Relaxed structures from a DFT study of an interstitial O2 molecule in amorphous In-Ga-Zn oxide (In:Ga:Zn = 1:1:4)

They can include metastable forms and reference structures, such as a clean host or a free molecule. Learned potentials proposed many of the starting structures, and made any amorphous part.

A periodic cell (Ga12In12O84Zn48), relaxed in r2SCAN:
156
Lattice="12.4251 0 0 0 12.4251 0 0 0 12.4251" pbc="T T T"
Zn 5.603 1.719 0.239
O 7.789 5.878 0.169
Zn 3.783 4.389 0.253
Zn 5.604 9.418 0.449
Zn 10.68 3.282 0.542
O 4.968 7.547 0.544
O 9.882 10.188 0.54
O 2.048 3.477 0.6
O 2.19 10.877 0.568
Ga 1.12 12.392 0.737
O 5.53 3.71 0.781
Ga 10.593 8.539 0.8
Zn 7.53 4.066 0.921
O 11.154 5.122 1.055
O 2.88 5.97 1.148
O 12.388 8.585 1.146
O 11.75 12.125 1.102
In 0.856 5.377 1.196
O 4.736 11.198 1.311
O 8.923 0.239 1.482
O 7.184 9.17 1.475
Zn 8.351 10.718 1.529
Zn 7.623 7.218 1.571
O 9.605 7.357 1.769
Ga 10.599 0.602 2.228
O 1.579 0.91 2.186
O 6.132 1.439 2.184
O 10.711 2.395 2.188
Ga 2.094 2.657 2.263
Zn 3.284 10.389 2.331
In 4.228 6.974 2.451
Zn 4.586 0.421 2.587
O 8.059 4.407 2.717
Zn 10.784 6.1 2.734
Zn 5.498 3.243 2.769
Zn 7.634 0.601 3.025
O 3.722 2.395 3.038
O 0.376 6.489 3.021
O 2.887 8.654 3.008
O 6.308 6.972 3.05
O 1.052 3.841 3.206
In 0.655 8.581 3.202
Zn 6.643 9.044 3.343
O 7.757 11.08 3.342
Zn 9.396 3.282 3.366
O 0.771 10.663 3.553
O 3.646 11.72 3.798
O 11.029 8.937 3.912
Zn 1.751 12.26 3.908
O 10.696 0.168 3.983
Zn 7.202 5.497 4.044
Zn 1.592 5.434 4.348
O 3.413 6.321 4.287
O 8.174 1.857 4.393
O 9.77 6.159 4.371
O 5.793 4.053 4.494
Zn 0.151 2.782 4.653
In 11.444 10.825 4.711
O 10.726 3.29 4.815
O 5.338 9.209 4.773
Ga 9.817 7.929 4.866
O 8.104 8.759 4.896
O 1.511 1.372 5.036
Zn 3.266 2.345 4.966
Ga 8.148 10.713 5.07
Zn 9.889 1.452 5.222
In 3.385 8.432 5.182
Zn 4.825 11.228 5.26
Zn 6.579 2.353 5.412
Zn 10.872 5.092 5.566
O 1.333 8.586 5.676
O 6.685 11.641 5.718
O 4.85 1.554 5.759
O 2.663 4.112 5.765
In 4.555 5.146 5.813
O 0.278 5.74 5.945
O 6.964 6.041 5.97
O 9.684 10.761 6.067
In 6.472 8.066 6.252
O 0.086 11.539 6.417
O 3.412 10.445 6.472
O 4.526 7.177 6.561
O 10.511 7.895 6.588
Zn 0.033 7.565 6.666
Zn 1.488 10.214 6.821
O 0.194 2.86 6.862
Zn 8.011 4.799 6.908
O 10.244 1.24 7.046
In 0.993 0.966 7.098
O 7.364 2.993 7.19
O 9.86 4.857 7.269
In 1.314 4.547 7.381
Zn 4.333 2.096 7.494
Zn 6.886 11.384 7.539
Zn 10.862 11.904 7.507
Zn 9.298 9.181 7.563
O 7.215 9.386 7.686
Zn 10.923 3.189 7.789
O 4.576 4.202 7.794
O 2.866 0.825 7.971
Zn 8.607 1.749 7.99
Zn 3.717 11.5 8.094
Zn 3.677 7.13 8.254
In 10.516 6.333 8.632
O 8.005 0.06 8.743
Zn 6.181 3.555 8.749
O 2.324 5.925 8.664
O 12.24 7.625 8.748
O 12.117 4.725 8.794
O 1.241 10.218 8.786
O 10.329 10.508 8.781
O 12.336 0.436 8.937
O 9.086 7.746 8.903
O 5.476 11.427 8.855
O 4.276 8.682 8.978
O 5.211 1.928 9.244
O 9.798 2.586 9.329
Zn 11.912 9.436 9.322
Zn 3.51 4.483 9.488
In 6.041 9.522 9.675
Ga 9.062 11.43 9.806
Zn 6.279 0.464 9.889
O 2.386 3.004 9.885
O 7.172 4.671 9.877
Zn 2.934 9.614 9.939
Zn 1.139 6.871 9.99
Ga 1.012 11.782 10.011
Zn 3.455 1.367 10.057
Zn 11.212 1.504 10.152
O 2.883 11.618 10.226
Zn 8.812 3.845 10.424
O 8.028 10.136 10.518
Ga 11.918 4.605 10.619
O 10.185 5.29 10.554
Ga 8.642 8.356 10.561
O 6.856 7.863 10.692
O 9.996 0.079 11.036
O 4.234 5.479 11.023
O 2.102 8.235 11.077
O 12.289 10.505 11.056
In 6.246 5.995 11.213
O 4.766 10.095 11.311
Zn 1.397 2.538 11.446
O 11.844 2.934 11.389
O 0.906 0.636 11.471
O 0.719 5.662 11.459
O 10.13 7.897 11.524
O 6.864 0.74 11.621
O 3.927 0.982 11.974
Zn 3.383 7.122 11.956
Ga 3.861 11.553 12.044
Ga 10.974 11.32 12.089
Zn 8.577 1.153 12.226
O 8.836 3.079 12.257
Zn 9.77 6.077 12.324
Zn 1.087 9.374 12.274

A periodic cell (Ga12In12O84Zn48), relaxed in r2SCAN:
156
Lattice="12.4251 0 0 0 12.4251 0 0 0 12.4251" pbc="T T T"
O 7.739 5.843 0.061
Zn 5.546 1.73 0.245
Zn 3.831 4.495 0.338
Zn 5.727 9.739 0.532
Zn 10.727 3.3 0.55
O 9.952 10.171 0.577
O 2.179 10.884 0.58
O 2.05 3.562 0.671
Ga 1.145 12.42 0.746
O 5.516 3.711 0.822
O 4.515 8.265 0.833
Ga 10.619 8.496 0.777
Zn 7.504 4.073 0.913
O 11.209 5.139 1.03
O 11.754 12.22 1.042
In 0.888 5.546 1.107
O 2.934 6.061 1.145
O 12.411 8.521 1.138
O 4.651 11.37 1.31
O 8.932 0.249 1.437
Zn 7.591 7.188 1.47
O 7.261 9.151 1.493
Zn 8.457 10.687 1.597
O 9.588 7.29 1.683
Ga 10.597 0.647 2.206
O 1.576 0.959 2.194
O 6.094 1.448 2.171
O 10.724 2.436 2.206
Ga 2.071 2.717 2.327
Zn 3.317 10.339 2.281
In 4.136 7.11 2.533
Zn 4.516 0.473 2.656
O 8.076 4.458 2.698
Zn 10.778 6.069 2.709
Zn 5.473 3.256 2.786
O 6.256 6.923 2.944
Zn 7.621 0.628 2.97
O 0.371 6.507 2.994
O 3.708 2.407 3.084
In 0.606 8.623 3.231
O 2.781 8.719 3.156
Zn 6.624 8.964 3.309
O 7.762 11.127 3.321
Zn 9.402 3.324 3.373
O 1.122 3.824 3.427
O 0.678 10.722 3.525
O 3.606 11.674 3.81
O 10.957 8.961 3.854
Zn 1.736 12.261 3.908
O 10.635 0.184 3.952
Zn 7.157 5.495 4.023
O 8.171 1.885 4.335
Zn 1.535 5.535 4.336
O 9.812 6.159 4.358
O 3.368 6.311 4.367
O 5.761 4.064 4.521
O 5.31 9.19 4.707
In 11.375 10.847 4.685
Zn 0.158 2.773 4.769
O 10.719 3.289 4.849
Ga 9.809 7.926 4.851
O 8.083 8.746 4.858
Zn 3.274 2.396 5.02
Ga 8.125 10.701 5.032
O 1.559 1.343 5.101
Zn 9.857 1.465 5.207
Zn 4.803 11.186 5.235
In 3.316 8.47 5.265
Zn 6.596 2.39 5.359
O 4.899 1.427 5.602
Zn 10.873 5.095 5.588
O 1.217 8.59 5.642
O 6.656 11.573 5.713
In 4.615 5.246 5.896
O 0.318 5.701 5.968
O 6.933 6.054 5.959
O 2.936 3.983 6.132
O 9.646 10.755 6.05
In 6.461 8.104 6.221
O 0.033 11.576 6.387
O 3.362 10.392 6.507
O 4.517 7.324 6.581
O 10.488 7.9 6.572
Zn 0.011 7.528 6.707
Zn 1.388 10.224 6.739
O 0.224 2.853 6.894
O 10.2 1.243 7.032
Zn 7.951 4.848 7.035
In 1.001 0.948 7.131
O 7.315 2.989 7.142
O 9.833 4.86 7.272
Zn 4.533 1.422 7.378
In 1.367 4.541 7.456
Zn 6.927 11.366 7.529
Zn 10.819 11.909 7.474
Zn 9.28 9.15 7.569
O 7.197 9.369 7.711
Zn 10.915 3.185 7.76
Zn 8.565 1.765 7.998
O 2.838 0.698 8.105
O 4.844 4.998 8.154
Zn 3.596 11.299 8.227
Zn 4.08 6.871 8.4
Zn 6.075 3.557 8.637
O 7.973 0.062 8.747
O 2.325 6.004 8.665
In 10.489 6.299 8.667
O 1.178 10.179 8.707
O 10.315 10.506 8.747
O 5.433 11.441 8.745
O 12.102 4.707 8.786
O 12.186 7.615 8.757
O 9.037 7.703 8.906
O 12.361 0.403 8.954
O 5.19 1.915 9.072
O 9.83 2.543 9.309
Zn 11.858 9.421 9.335
O 4.313 8.459 9.353
Zn 3.476 4.629 9.626
O 7.362 4.619 9.598
Zn 2.708 9.376 9.722
In 6.051 9.547 9.705
Ga 9.073 11.451 9.78
Zn 6.173 0.366 9.941
O 2.36 3.139 9.905
Zn 3.439 1.532 9.966
Zn 1.137 6.863 9.962
Ga 1.035 11.751 10.036
Zn 11.244 1.488 10.145
O 2.858 11.307 10.273
Zn 8.861 3.763 10.44
O 8.081 10.141 10.506
Ga 11.933 4.568 10.608
O 10.198 5.255 10.573
Ga 8.662 8.372 10.564
O 6.873 7.89 10.775
In 6.41 5.918 10.869
O 9.999 0.081 11.025
O 12.286 10.511 11.046
O 4.356 5.614 11.131
O 2.026 8.201 11.107
O 5.285 10.589 11.331
O 11.877 2.901 11.393
O 0.744 5.631 11.413
O 1.041 0.649 11.453
O 6.881 1.124 11.458
Zn 1.445 2.578 11.517
O 10.169 7.896 11.484
O 3.934 1.016 11.791
Zn 3.524 7.303 11.952
Ga 3.849 11.581 11.971
Ga 10.976 11.329 12.084
Zn 8.577 1.178 12.207
O 8.878 3.113 12.289
Zn 9.757 6.059 12.314
Zn 1.102 9.393 12.299

A periodic cell (Ga12In12O86Zn48, net moment 2 μB), relaxed in r2SCAN:
158
Lattice="12.4251 0 0 0 12.4251 0 0 0 12.4251" pbc="T T T"
Zn 5.795 0.574 0.305
Zn 5.735 9.658 0.408
Zn 10.668 3.409 0.536
Zn 3.772 4.707 0.537
O 2.189 10.793 0.557
O 2.259 3.452 0.657
Ga 1.21 12.388 0.733
Ga 10.55 8.473 0.844
O 10.1 10.224 0.813
Zn 7.389 4.281 0.946
O 11.045 5.278 0.991
O 11.806 12.351 1.007
In 0.616 6.125 1.077
O 12.394 8.286 1.063
O 4.73 11.461 1.059
O 2.721 6.27 1.184
O 4.349 8.495 1.209
O 5.492 4.511 1.406
Zn 7.432 7.208 1.393
O 7.203 9.197 1.445
O 8.921 0.263 1.463
Zn 8.445 10.688 1.595
O 9.395 7.386 1.726
O 6.05 1.409 2.061
Ga 10.598 0.681 2.194
O 1.817 0.87 2.156
O 10.669 2.475 2.151
Zn 3.484 10.111 2.19
Ga 2.094 2.712 2.308
Zn 4.329 0.516 2.549
O 8.349 4.658 2.634
Zn 10.128 5.822 2.629
In 4.106 6.973 2.663
Zn 5.43 3.229 2.787
Zn 7.553 0.585 2.968
O 6.275 6.985 3.034
O 3.722 2.373 3.135
O 0.331 6.527 3.134
Zn 6.597 9.013 3.323
O 7.723 11.084 3.332
Zn 9.358 3.231 3.399
O 2.806 8.611 3.392
In 0.636 8.564 3.455
O 0.658 10.668 3.544
O 1.157 3.632 3.558
O 3.683 11.522 3.652
O 10.708 0.249 3.946
O 10.958 8.97 3.88
Zn 1.813 12.13 3.893
Zn 7.246 5.498 4.031
O 3.385 5.706 4.136
O 8.153 1.847 4.297
Zn 1.461 5.442 4.267
O 5.975 3.941 4.517
O 9.762 6.157 4.466
In 11.332 10.869 4.684
Zn 0.094 2.62 4.785
O 5.39 9.323 4.829
O 10.695 3.254 4.863
Ga 9.832 7.933 4.893
O 8.097 8.74 4.893
Zn 3.182 2.301 4.991
O 1.549 1.194 5.108
Ga 8.069 10.683 5.07
Zn 9.816 1.426 5.235
Zn 4.807 11.61 5.264
Zn 6.573 2.229 5.419
In 3.396 8.808 5.412
O 4.823 1.279 5.632
Zn 10.953 5.074 5.56
In 4.683 5.147 5.657
O 6.724 11.746 5.727
O 1.258 8.595 5.762
O 0.416 5.629 6.027
O 6.903 5.995 6.009
O 9.616 10.778 6.057
In 6.447 8.051 6.206
O 4.434 7.167 6.335
O 3.23 10.698 6.435
O 12.331 11.574 6.429
O 3.319 3.691 6.517
O 10.539 7.931 6.608
Zn 0.063 7.464 6.772
Zn 1.269 10.248 6.809
O 0.277 2.825 6.874
O 10.215 1.267 7.049
In 0.929 0.882 7.146
O 7.306 2.978 7.113
Zn 7.985 4.87 7.166
O 9.894 4.857 7.244
Zn 4.212 1.927 7.326
In 1.449 4.443 7.545
Zn 6.873 11.407 7.545
Zn 9.251 9.191 7.573
Zn 10.695 11.892 7.553
O 7.163 9.387 7.655
Zn 10.945 3.186 7.76
Zn 8.564 1.796 8.003
O 2.771 0.816 8.124
Zn 4.021 6.867 8.23
Zn 3.616 11.452 8.195
Zn 6.112 3.642 8.588
In 10.473 6.303 8.638
O 7.947 0.112 8.717
O 2.323 5.993 8.677
O 4.168 8.695 8.668
O 0.972 10.141 8.717
O 12.133 4.642 8.797
O 5.015 5.26 8.814
O 12.153 7.594 8.815
O 5.416 11.45 8.813
O 9.041 7.736 8.899
O 10.147 10.552 8.868
O 12.3 0.413 8.995
O 5.156 2.056 8.987
O 9.828 2.558 9.326
O 7.582 4.729 9.345
Zn 11.678 9.406 9.354
Zn 2.63 9.321 9.572
In 5.903 9.502 9.562
Zn 6.06 0.556 9.872
Zn 3.384 1.603 9.941
O 2.345 3.235 9.931
Ga 8.858 11.536 9.943
Zn 3.394 4.82 9.958
Zn 1.136 6.883 9.974
Ga 0.949 11.718 10.021
O 2.744 11.237 10.11
Zn 11.202 1.5 10.177
Zn 8.891 3.832 10.416
Ga 8.534 8.403 10.519
Ga 11.951 4.57 10.612
O 10.238 5.298 10.553
In 6.297 5.896 10.57
O 6.742 7.871 10.586
O 7.898 10.146 10.57
O 9.995 0.097 11.084
O 2.056 8.235 11.072
O 12.247 10.515 11.103
O 4.316 0.635 11.335
O 6.087 3.314 11.325
O 4.742 9.882 11.267
O 7.157 0.428 11.421
O 1.229 0.645 11.446
O 11.864 2.911 11.434
O 0.722 5.663 11.435
O 4.314 5.854 11.374
O 10.026 8.006 11.521
Zn 1.434 2.625 11.559
O 4.946 3.057 11.706
Ga 3.709 11.341 11.762
Zn 3.521 7.522 12.146
Ga 10.965 11.359 12.139
Zn 8.608 1.29 12.247
Zn 9.625 6.143 12.202
O 8.758 3.206 12.285
O 7.641 5.941 12.317
Zn 1.029 9.352 12.27

A periodic cell (Ga12In12O86Zn48, net moment 2 μB), relaxed in HSE06:
158
Lattice="12.4251 0 0 0 12.4251 0 0 0 12.4251" pbc="T T T"
Zn 5.812 0.529 0.3
Zn 5.705 9.661 0.425
Zn 10.675 3.425 0.545
Zn 3.774 4.725 0.578
O 2.182 10.805 0.554
O 2.279 3.443 0.676
Ga 1.201 12.393 0.729
Ga 10.544 8.477 0.809
O 10.085 10.22 0.776
Zn 7.414 4.296 0.959
O 11.051 5.295 0.993
O 12.377 8.29 1.028
O 11.8 12.34 1.002
In 0.605 6.168 1.07
O 4.718 11.452 1.06
O 2.708 6.284 1.195
O 4.318 8.504 1.21
O 5.51 4.463 1.387
Zn 7.424 7.223 1.367
O 7.189 9.204 1.444
O 8.935 0.265 1.465
Zn 8.455 10.679 1.606
O 9.389 7.401 1.697
O 6.061 1.379 2.056
Ga 10.607 0.687 2.189
O 1.761 0.879 2.164
O 10.676 2.476 2.152
Zn 3.461 10.124 2.195
Ga 2.093 2.702 2.315
Zn 4.353 0.501 2.553
Zn 10.105 5.849 2.619
O 8.364 4.666 2.656
In 4.08 7.009 2.669
Zn 5.419 3.201 2.774
Zn 7.576 0.585 2.972
O 6.25 6.978 3
O 3.716 2.341 3.132
O 0.365 6.567 3.122
Zn 6.609 8.989 3.324
O 7.74 11.085 3.335
Zn 9.368 3.228 3.407
O 2.805 8.629 3.414
In 0.645 8.579 3.503
O 1.188 3.63 3.58
O 0.662 10.669 3.577
O 3.679 11.531 3.66
O 10.712 0.25 3.936
O 10.973 8.991 3.895
Zn 1.809 12.15 3.89
Zn 7.193 5.492 4.002
O 3.388 5.739 4.132
O 8.153 1.852 4.306
Zn 1.462 5.453 4.253
O 5.941 3.946 4.51
O 9.813 6.187 4.462
In 11.332 10.886 4.687
Zn 0.108 2.634 4.801
O 5.393 9.271 4.822
O 10.707 3.258 4.873
Ga 9.848 7.952 4.899
O 8.104 8.734 4.894
Zn 3.185 2.301 4.991
O 1.549 1.199 5.13
Ga 8.059 10.671 5.068
Zn 9.827 1.429 5.229
Zn 4.787 11.639 5.283
Zn 6.574 2.259 5.427
In 3.409 8.805 5.424
O 4.827 1.295 5.648
Zn 10.95 5.083 5.566
In 4.665 5.158 5.642
O 6.705 11.704 5.732
O 1.275 8.593 5.773
O 0.423 5.634 6.027
O 6.896 5.995 5.997
O 9.611 10.789 6.038
In 6.448 8.038 6.198
O 4.433 7.16 6.342
O 3.242 10.683 6.438
O 12.332 11.582 6.43
O 3.316 3.712 6.514
O 10.551 7.959 6.608
Zn 0.063 7.468 6.775
Zn 1.275 10.256 6.801
O 0.287 2.831 6.895
O 10.212 1.27 7.046
O 7.313 2.996 7.12
In 0.919 0.887 7.155
Zn 7.988 4.885 7.172
Zn 4.192 1.944 7.335
O 9.899 4.88 7.256
In 1.44 4.459 7.535
Zn 6.884 11.379 7.55
Zn 10.679 11.886 7.533
Zn 9.247 9.179 7.576
O 7.158 9.356 7.649
Zn 10.945 3.196 7.759
Zn 8.568 1.794 8.005
O 2.762 0.807 8.113
Zn 4.013 6.861 8.231
Zn 3.615 11.449 8.199
Zn 6.107 3.643 8.585
O 7.949 0.106 8.706
O 2.32 5.977 8.682
In 10.485 6.301 8.659
O 4.161 8.686 8.681
O 0.979 10.148 8.712
O 12.142 4.653 8.806
O 5.021 5.266 8.827
O 12.15 7.595 8.819
O 5.418 11.428 8.806
O 9.04 7.71 8.888
O 10.14 10.552 8.861
O 12.311 0.421 9
O 5.158 2.051 8.985
O 9.836 2.565 9.321
Zn 11.686 9.42 9.34
O 7.564 4.719 9.373
Zn 2.627 9.321 9.586
In 5.889 9.493 9.561
Zn 6.048 0.533 9.87
Zn 3.378 1.575 9.932
Ga 8.848 11.537 9.941
O 2.368 3.22 9.959
Zn 3.4 4.812 9.958
Zn 1.13 6.871 9.976
Ga 0.949 11.723 10.021
O 2.737 11.238 10.11
Zn 11.203 1.503 10.179
Zn 8.901 3.835 10.419
Ga 8.525 8.4 10.491
O 7.892 10.135 10.535
Ga 11.956 4.567 10.617
O 10.248 5.296 10.555
In 6.291 5.905 10.567
O 6.741 7.867 10.562
O 9.995 0.091 11.072
O 2.05 8.228 11.073
O 12.246 10.527 11.098
O 4.33 0.616 11.33
O 6.095 3.216 11.34
O 4.742 9.886 11.262
O 7.172 0.407 11.411
O 1.239 0.648 11.45
O 11.871 2.916 11.437
O 0.715 5.663 11.445
O 4.324 5.838 11.386
O 10.007 8.003 11.5
Zn 1.443 2.635 11.577
O 4.961 3.024 11.669
Ga 3.706 11.339 11.756
Zn 3.511 7.504 12.146
Ga 10.962 11.364 12.13
Zn 8.609 1.284 12.246
Zn 9.622 6.147 12.197
O 8.771 3.2 12.287
O 7.636 5.941 12.305
Zn 1.028 9.362 12.259

A periodic cell (Ga12In12O86Zn48, charge -1, net moment 1 μB), relaxed in r2SCAN:
158
Lattice="12.4251 0 0 0 12.4251 0 0 0 12.4251" pbc="T T T"
Zn 5.524 1.189 0.174
Zn 3.703 4.66 0.431
Zn 10.678 3.376 0.523
Zn 5.715 9.718 0.463
O 2.143 10.785 0.548
O 2.188 3.424 0.632
Ga 1.165 12.371 0.722
O 10.038 10.198 0.766
Zn 7.302 4.303 0.934
Ga 10.519 8.457 0.886
O 11.014 5.268 0.99
O 11.766 12.261 1.029
In 0.589 6.118 1.076
O 12.371 8.283 1.07
O 4.68 11.422 1.131
O 2.673 6.234 1.167
O 4.422 8.395 1.194
O 8.904 0.285 1.429
Zn 7.468 7.241 1.439
O 7.201 9.219 1.465
O 5.274 4.834 1.608
Zn 8.418 10.724 1.584
O 9.397 7.439 1.868
O 6.049 1.569 2.024
Ga 10.584 0.665 2.176
O 1.698 0.875 2.157
O 10.716 2.456 2.152
Zn 3.524 10.07 2.211
Ga 2.074 2.686 2.288
Zn 4.421 0.473 2.511
O 8.299 4.608 2.607
Zn 10.086 5.789 2.616
In 4.253 6.759 2.56
Zn 5.352 3.337 2.801
Zn 7.524 0.648 2.89
O 3.712 2.326 3.094
O 0.314 6.514 3.141
O 6.368 7.016 3.12
O 2.844 8.578 3.34
Zn 6.596 9.035 3.338
O 7.699 11.151 3.32
Zn 9.364 3.212 3.36
In 0.681 8.551 3.425
O 0.693 10.657 3.536
O 1.197 3.636 3.565
O 3.708 11.552 3.683
O 10.671 0.21 3.924
O 10.993 8.958 3.863
Zn 1.839 12.138 3.861
Zn 7.31 5.504 4.081
O 3.408 5.759 4.188
O 8.151 1.85 4.276
Zn 1.492 5.455 4.252
O 5.977 3.96 4.543
O 9.698 6.125 4.459
In 11.368 10.855 4.662
Zn 0.112 2.633 4.778
O 10.701 3.246 4.834
Ga 9.834 7.922 4.833
O 8.122 8.777 4.889
O 5.413 9.358 4.854
Zn 3.209 2.282 4.969
Ga 8.099 10.73 5.042
O 1.562 1.195 5.096
Zn 9.817 1.418 5.203
Zn 4.827 11.598 5.285
Zn 6.585 2.238 5.416
In 3.422 8.764 5.353
Zn 10.94 5.065 5.543
O 4.84 1.288 5.646
In 4.701 5.161 5.706
O 1.286 8.574 5.737
O 6.754 11.764 5.746
O 0.412 5.604 6.01
O 9.647 10.783 6.035
O 6.933 5.998 6.051
In 6.474 8.057 6.201
O 4.47 7.186 6.371
O 12.382 11.555 6.399
O 3.329 3.676 6.515
O 3.273 10.652 6.454
O 10.548 7.898 6.553
Zn 0.077 7.445 6.732
Zn 1.32 10.225 6.792
O 0.282 2.807 6.864
O 10.217 1.255 7.016
In 0.967 0.872 7.13
O 7.3 2.948 7.139
O 9.898 4.83 7.229
Zn 7.977 4.861 7.233
Zn 4.231 1.947 7.338
In 1.457 4.425 7.538
Zn 9.282 9.163 7.519
Zn 6.883 11.348 7.543
Zn 10.753 11.894 7.51
O 7.195 9.364 7.674
Zn 10.955 3.166 7.754
Zn 8.585 1.772 7.986
O 2.801 0.811 8.118
Zn 3.628 11.441 8.211
Zn 4.047 6.86 8.266
In 10.498 6.273 8.617
O 7.973 0.076 8.726
Zn 6.137 3.606 8.661
O 2.334 5.982 8.654
O 4.193 8.677 8.734
O 1.006 10.128 8.706
O 12.138 4.628 8.782
O 5.014 5.212 8.793
O 12.183 7.566 8.775
O 10.206 10.521 8.796
O 5.437 11.443 8.827
O 12.292 0.383 8.95
O 9.133 7.762 8.905
O 5.166 2.021 9.033
O 9.845 2.523 9.315
O 7.609 4.737 9.329
Zn 11.716 9.365 9.319
Zn 2.663 9.342 9.613
In 5.921 9.493 9.606
Zn 6.199 0.546 9.79
Zn 3.404 1.611 9.946
O 2.303 3.219 9.88
Zn 3.398 4.772 9.939
Ga 8.949 11.448 9.863
Zn 1.165 6.871 9.959
Ga 0.937 11.691 10.005
O 2.749 11.262 10.129
Zn 11.224 1.466 10.188
Zn 8.885 3.79 10.41
O 10.236 5.269 10.522
O 6.761 7.81 10.536
Ga 8.539 8.354 10.523
Ga 11.957 4.556 10.597
In 6.259 5.828 10.623
O 7.938 10.122 10.555
O 9.962 0.062 11.059
O 2.035 8.242 11.075
O 12.204 10.47 11.065
O 4.234 5.894 11.321
O 4.773 9.963 11.289
O 1.021 0.607 11.428
O 11.87 2.905 11.417
O 0.685 5.684 11.424
O 6.952 0.579 11.494
Zn 1.438 2.553 11.523
O 3.935 0.768 11.582
O 6.191 3.732 11.622
O 9.985 7.94 11.581
Ga 3.699 11.377 11.834
O 4.992 3.179 11.881
Ga 10.941 11.328 12.118
Zn 8.53 1.283 12.206
Zn 9.616 6.077 12.18
Zn 3.479 7.514 12.169
O 8.816 3.188 12.276
Zn 0.994 9.346 12.268
O 7.652 5.975 12.375

A periodic cell (Ga12In12O86Zn48, charge -1, net moment 1 μB), relaxed in HSE06:
158
Lattice="12.4251 0 0 0 12.4251 0 0 0 12.4251" pbc="T T T"
Zn 5.554 1.123 0.162
Zn 10.665 3.408 0.54
Zn 3.79 4.656 0.47
Zn 5.679 9.744 0.48
O 2.252 3.417 0.649
O 2.127 10.8 0.554
O 10.031 10.194 0.743
Ga 1.152 12.384 0.722
Ga 10.52 8.46 0.837
Zn 7.347 4.298 0.934
O 11.039 5.288 1
O 12.357 8.277 1.039
O 11.758 12.26 1.031
In 0.607 6.152 1.079
O 4.66 11.432 1.12
O 2.704 6.23 1.187
O 4.343 8.459 1.196
O 8.914 0.275 1.434
Zn 7.426 7.239 1.383
O 5.448 4.632 1.505
O 7.174 9.215 1.456
Zn 8.423 10.7 1.589
O 9.374 7.428 1.776
O 6.049 1.489 2.029
Ga 10.584 0.675 2.176
O 1.658 0.888 2.164
O 10.691 2.462 2.153
Zn 3.478 10.107 2.212
Ga 2.082 2.688 2.293
Zn 4.42 0.454 2.519
O 8.336 4.639 2.645
Zn 10.062 5.822 2.607
In 4.131 6.914 2.621
Zn 5.363 3.262 2.799
Zn 7.547 0.628 2.907
O 6.281 6.995 3.042
O 3.703 2.296 3.104
O 0.391 6.558 3.132
Zn 6.607 8.995 3.335
O 7.72 11.13 3.323
Zn 9.367 3.217 3.39
O 2.843 8.603 3.398
In 0.679 8.569 3.493
O 1.213 3.632 3.577
O 0.697 10.656 3.58
O 3.69 11.55 3.693
O 10.691 0.226 3.921
O 10.998 8.989 3.867
Zn 1.824 12.164 3.867
Zn 7.195 5.48 4.013
O 3.418 5.754 4.174
O 8.15 1.846 4.288
Zn 1.495 5.449 4.26
O 5.933 3.943 4.546
O 9.811 6.173 4.455
In 11.357 10.877 4.667
Zn 0.123 2.64 4.795
O 5.417 9.294 4.848
O 10.715 3.246 4.854
Ga 9.861 7.948 4.854
O 8.126 8.757 4.884
Zn 3.204 2.288 4.974
Ga 8.08 10.703 5.044
O 1.559 1.202 5.126
Zn 9.827 1.42 5.207
Zn 4.798 11.638 5.303
Zn 6.588 2.252 5.437
In 3.434 8.787 5.408
Zn 10.956 5.071 5.556
O 4.837 1.295 5.66
In 4.682 5.163 5.698
O 6.727 11.719 5.745
O 1.299 8.576 5.766
O 0.435 5.61 6.028
O 6.921 5.992 6.008
O 9.632 10.797 6.016
In 6.476 8.034 6.197
O 4.462 7.173 6.376
O 12.374 11.57 6.404
O 3.32 3.694 6.518
O 3.273 10.659 6.468
O 10.574 7.956 6.562
Zn 0.078 7.446 6.758
Zn 1.308 10.239 6.799
O 0.292 2.818 6.893
O 10.217 1.26 7.025
In 0.95 0.882 7.148
O 7.312 2.962 7.146
Zn 7.985 4.879 7.222
O 9.914 4.858 7.241
Zn 4.202 1.962 7.341
Zn 9.276 9.157 7.531
Zn 6.889 11.323 7.545
Zn 10.739 11.891 7.506
In 1.45 4.437 7.554
O 7.187 9.337 7.66
Zn 10.953 3.179 7.766
Zn 8.592 1.776 7.995
O 2.784 0.812 8.117
Zn 3.624 11.454 8.229
Zn 4.04 6.857 8.269
O 7.973 0.072 8.711
Zn 6.15 3.61 8.674
O 2.331 5.974 8.671
In 10.497 6.262 8.66
O 4.178 8.677 8.735
O 0.996 10.131 8.71
O 12.146 4.632 8.811
O 5.021 5.22 8.793
O 12.167 7.56 8.798
O 10.192 10.522 8.799
O 5.439 11.427 8.822
O 9.113 7.729 8.886
O 12.292 0.391 8.961
O 5.171 2.012 9.007
O 9.845 2.534 9.328
O 7.631 4.77 9.301
Zn 11.711 9.372 9.326
Zn 2.651 9.339 9.626
In 5.899 9.489 9.607
Zn 6.198 0.542 9.776
Zn 3.417 1.612 9.947
O 2.325 3.219 9.908
Zn 3.413 4.778 9.949
Ga 8.934 11.453 9.866
Zn 1.154 6.86 9.973
Ga 0.928 11.699 10.012
O 2.732 11.257 10.13
Zn 11.224 1.477 10.203
Zn 8.879 3.808 10.415
O 10.248 5.266 10.55
O 6.75 7.813 10.519
Ga 8.524 8.352 10.489
O 7.926 10.114 10.52
Ga 11.963 4.554 10.623
In 6.27 5.833 10.598
O 9.96 0.058 11.054
O 2.031 8.234 11.082
O 12.203 10.485 11.071
O 6.188 3.637 11.298
O 4.267 5.885 11.335
O 4.764 9.969 11.283
O 1.028 0.619 11.435
O 11.873 2.911 11.442
O 0.695 5.677 11.447
O 6.98 0.53 11.471
O 9.985 7.958 11.532
O 3.949 0.748 11.569
Zn 1.453 2.575 11.551
O 5.091 3.112 11.765
Ga 3.682 11.374 11.827
Ga 10.934 11.336 12.119
Zn 8.524 1.274 12.216
Zn 9.62 6.106 12.192
Zn 3.484 7.49 12.161
O 8.788 3.189 12.291
O 7.65 5.96 12.334
Zn 0.993 9.354 12.263
